Relaxed structures: NaSe

In NaSe, every Na atom was replaced by Li or K. Each began in the structure of NaSe, and the atoms and the lattice relaxed within its symmetry.

NaSe (Cmce), relaxed in LDA (GPAW):
{"group": "Cmce", "cell": {"a": 8.046, "b": 8.513, "c": 5.094}, "sites": [["Na", "8e", 0.25, 0.1333, 0.75], ["Se", "8f", 0, 0.1103, 0.3372]]}

LiSe (Cmce), unstable to distortion according to a learned potential, relaxed in PBEsol (our DFT code):
{"group": "Cmce", "cell": {"a": 7.494, "b": 7.463, "c": 5.215}, "sites": [["Li", "8e", 0.25, 0.1321, 0.75], ["Se", "8f", 0, 0.1121, 0.3247]]}

LiSe (Cmce), unstable to distortion according to a learned potential, relaxed in r2SCAN (our DFT code) (doubtful: it relaxed to a cell whose proportions differ from the given one's by over 8%):
{"group": "Cmce", "cell": {"a": 7.52, "b": 7.37, "c": 5.7}, "sites": [["Li", "8e", 0.25, 0.1356, 0.75], ["Se", "8f", 0, 0.1054, 0.3357]]}

KSe (Cmce), relaxed in PBEsol (our DFT code):
{"group": "Cmce", "cell": {"a": 8.754, "b": 9.172, "c": 6.679}, "sites": [["K", "8e", 0.25, 0.1429, 0.75], ["Se", "8f", 0, 0.0987, 0.3801]]}

KSe (Cmce), relaxed in LDA (GPAW) (doubtful: it relaxed to a cell whose proportions differ from the given one's by over 8%):
{"group": "Cmce", "cell": {"a": 8.719, "b": 9.096, "c": 5.981}, "sites": [["K", "8e", 0.25, 0.1427, 0.75], ["Se", "8f", 0, 0.0982, 0.363]]}

KSe (Cmce), relaxed in r2SCAN (our DFT code):
{"group": "Cmce", "cell": {"a": 8.798, "b": 9.219, "c": 6.906}, "sites": [["K", "8e", 0.25, 0.1442, 0.75], ["Se", "8f", 0, 0.0985, 0.3848]]}
